Relaxed surfaces of AlCdAsSe (Pca21)

Miller indices refer to the conventional cell with roughly a = 7.1 Å, b = 8.3 Å, c = 6.7 Å. A slab's termination, or an adsorbate's site, needn't be the most stable one. Unless it was free, the lattice is the bulk crystal's, which may come from another functional.

A (010) slab (8 Al, 8 As, 8 Cd and 8 Se atoms), relaxed in r2SCAN+rVV10:
32
Lattice="6.6963 0 0 0 7.0893 0 0 0 28.6761" pbc="T T F"
Se 2.77 0.344 6.921
Se 6.118 3.201 6.921
Cd 0.291 0.824 7.6
Cd 3.639 2.721 7.6
Al 6.653 4.114 9.088
Al 3.305 6.52 9.088
As 2.401 4.256 9.266
As 5.749 6.378 9.266
As 2.39 0.701 10.987
As 5.738 2.844 10.987
Al 6.643 0.583 11.132
Al 3.295 2.961 11.132
Cd 0.017 4.096 13.026
Cd 3.365 6.538 13.026
Se 2.672 3.973 13.237
Se 6.02 6.661 13.237
Se 2.672 0.428 15.439
Se 6.02 3.116 15.439
Cd 0.017 0.552 15.65
Cd 3.365 2.993 15.65
Al 6.643 4.128 17.544
Al 3.295 6.506 17.544
As 2.39 4.246 17.689
As 5.738 6.388 17.689
As 2.401 0.712 19.41
As 5.749 2.833 19.41
Al 6.653 0.569 19.588
Al 3.305 2.975 19.588
Cd 0.291 4.368 21.076
Cd 3.639 6.266 21.076
Se 2.77 3.888 21.755
Se 6.118 6.746 21.755

A (010) slab (12 Al, 12 As, 12 Cd and 12 Se atoms), relaxed in r2SCAN+rVV10 with the first 16 atoms held:
48
Lattice="6.6963 0 0 0 7.0893 0 0 0 36.9293" pbc="T T F"
Se 2.716 0.446 15.443
Se 6.065 3.099 15.443
Cd 0.078 0.556 15.594
Cd 3.426 2.989 15.594
Al 0.001 4.137 17.521
Al 3.35 6.497 17.521
As 2.427 4.262 17.595
As 5.775 6.372 17.595
As 2.427 0.718 19.335
As 5.775 2.827 19.335
Al 0.001 0.593 19.408
Al 3.35 2.952 19.408
Cd 0.078 4.101 21.335
Cd 3.426 6.533 21.335
Se 2.716 3.99 21.486
Se 6.065 6.644 21.486
Se 2.811 0.342 6.899
Se 6.159 3.203 6.899
Cd 0.334 0.83 7.582
Cd 3.682 2.715 7.582
Al 6.693 4.116 9.067
Al 3.345 6.518 9.067
As 2.441 4.255 9.239
As 5.789 6.379 9.239
As 2.434 0.699 10.968
As 5.782 2.845 10.968
Al 6.688 0.585 11.103
Al 3.34 2.959 11.103
Cd 0.045 4.086 13.023
Cd 3.394 6.548 13.023
Se 2.707 3.979 13.203
Se 6.055 6.655 13.203
Se 2.707 0.434 23.726
Se 6.055 3.111 23.726
Cd 0.045 0.541 23.906
Cd 3.394 3.004 23.906
Al 6.688 4.13 25.827
Al 3.34 6.504 25.827
As 2.434 4.244 25.961
As 5.782 6.39 25.961
As 2.441 0.71 27.69
As 5.789 2.834 27.69
Al 6.693 0.571 27.863
Al 3.345 2.973 27.863
Cd 0.334 4.375 29.347
Cd 3.682 6.259 29.347
Se 2.811 3.886 30.03
Se 6.159 6.748 30.03
